Relaxed structures from a DFT study of Mg on Hf's site next to interstitial H in HfZrO4 (Pc)

They can include metastable forms and reference structures, such as a clean host or a free molecule. Learned potentials proposed many of the starting structures, and made any amorphous part.

A periodic cell (HHf23MgO96Zr24, charge -3), relaxed in r2SCAN:
145
Lattice="-5.2808 -10.1022 5.078 -5.2348 5.0511 -10.1561 5.2962 -5.0511 -10.1561" pbc="T T T"
Zr 0.006 -1.316 -17.604
O -1.368 -4.887 -16.525
O -1.42 0.145 -16.46
O -0.733 -2.216 -15.817
Hf -2.404 -6.207 -15.235
Hf -2.453 -1.186 -15.216
Hf 0.404 -3.816 -15.144
O -3.802 -5.232 -13.969
O -1.188 -4.823 -13.983
O -3.832 -0.189 -13.971
O -1.204 0.216 -13.964
O -4.522 -7.904 -13.429
O -1.912 -7.21 -13.41
O -4.539 -2.888 -13.413
O 0.663 -2.932 -13.285
O -1.946 -2.118 -13.349
Zr -5.376 -6.238 -12.697
Zr -0.152 -6.242 -12.676
Zr -2.737 -3.868 -12.701
Zr 2.504 -3.888 -12.75
Zr -0.117 -1.143 -12.707
Zr -2.753 1.183 -12.718
Zr -2.743 -8.944 -12.646
O -4.137 -10.071 -11.501
O -1.337 -9.872 -11.431
O -4.013 -5.222 -11.414
O 1.265 -5.249 -11.384
O -1.373 -4.854 -11.409
O 3.903 -4.868 -11.407
O -3.99 -0.213 -11.433
O -1.364 0.201 -11.424
O -5.965 -7.232 -10.876
O -5.95 -2.193 -10.869
O -3.324 2.196 -10.937
O -3.319 -7.858 -10.83
O -0.679 -7.223 -10.802
O -3.31 -2.866 -10.837
O 1.957 -2.875 -10.811
O -0.674 -2.175 -10.832
Hf 0.17 -8.964 -10.159
Hf -5.058 -3.867 -10.153
Hf 0.23 -3.87 -10.154
Hf -2.411 -1.171 -10.16
Hf -5.063 1.15 -10.212
Mg -2.4 -11.344 -10.065
Hf -5.076 -8.917 -10.144
Hf -2.418 -6.215 -10.131
Hf 2.865 -6.226 -10.127
O -3.867 -10.318 -8.92
O -1.175 -9.884 -8.857
O 1.465 -5.252 -8.87
O -3.811 -5.225 -8.879
O -6.44 -4.859 -8.895
O 4.119 -4.889 -8.855
O -1.172 -4.849 -8.875
O -3.812 -0.192 -8.891
O -6.44 0.178 -8.917
O -1.159 0.17 -8.912
O -4.556 2.175 -8.525
O -7.179 -7.213 -8.354
O -4.543 -7.928 -8.323
O 0.708 -7.937 -8.319
O -1.937 -7.207 -8.3
O 3.372 -7.238 -8.294
O -4.563 -2.877 -8.321
O 0.709 -2.894 -8.311
O -7.175 -2.166 -8.338
O -1.931 -2.163 -8.33
O -1.908 -12.243 -8.14
Zr -2.77 -8.985 -7.673
Zr -0.172 -11.293 -7.611
Zr 2.496 -8.929 -7.617
Zr -5.395 -6.23 -7.62
Zr -0.143 -6.249 -7.613
Zr -8.045 -3.856 -7.617
Zr -2.773 -3.852 -7.599
Zr 2.525 -3.899 -7.606
Zr -5.399 -1.157 -7.597
Zr -0.142 -1.182 -7.625
Zr -2.801 1.25 -7.63
O -1.41 0.205 -6.355
O -4.018 -10.291 -6.341
O 1.237 -10.29 -6.329
O -1.394 -9.899 -6.315
O -9.289 -5.24 -6.335
O -4.033 -5.231 -6.328
O 1.209 -5.234 -6.332
O -6.656 -4.856 -6.348
O -1.414 -4.86 -6.33
O -3.992 -0.144 -6.317
O -3.626 2.533 -6.224
O -3.328 -7.919 -5.783
O 1.907 -7.917 -5.784
O -5.959 -7.243 -5.825
O -0.695 -7.228 -5.76
O -8.587 -2.858 -5.803
O 1.924 -2.862 -5.773
O -3.343 -2.843 -5.769
O -5.955 -2.188 -5.773
O -0.724 -2.184 -5.798
O -0.661 -12.271 -5.699
Hf -2.429 -11.301 -5.08
Hf -5.065 -8.913 -5.078
Hf 0.179 -8.941 -5.083
Hf -7.711 -6.218 -5.102
Hf -2.459 -6.236 -5.079
Hf -5.081 -3.88 -5.051
Hf 0.166 -3.869 -5.091
Hf -2.456 -1.133 -5.067
Hf 0.193 -13.999 -5.034
H -2.978 1.36 -4.541
O -3.819 -10.301 -3.816
O -1.197 -9.911 -3.797
O -3.824 -5.254 -3.809
O -9.043 -5.243 -3.815
O -6.463 -4.884 -3.83
O -1.202 -4.866 -3.817
O -1.159 0.131 -3.804
O -3.944 -0.419 -3.744
O -7.156 -7.258 -3.37
O -4.557 -7.937 -3.257
O -1.935 -7.225 -3.256
O 0.694 -2.89 -3.28
O -1.935 -2.194 -3.27
O -1.943 -12.27 -3.232
O -4.615 -2.962 -3.19
Zr -0.158 -6.24 -2.556
Zr -2.791 -8.926 -2.543
Zr -5.469 -6.236 -2.49
Zr -2.803 -3.863 -2.526
Zr -0.143 -1.196 -2.525
O -4.053 -10.291 -1.261
O -1.414 -9.903 -1.253
O -1.41 -4.886 -1.277
O -4.028 -5.275 -1.245
O -6.038 -7.297 -0.752
O -0.741 -2.224 -0.752
O -3.35 -7.923 -0.701
O -3.344 -2.877 -0.677
Hf -2.466 -11.268 -0.007
Hf -5.119 -8.908 -0.016
Hf -2.465 -6.227 -0.001
O -3.829 -10.298 1.271
O -3.846 -5.248 1.265
O -4.584 -7.936 1.798
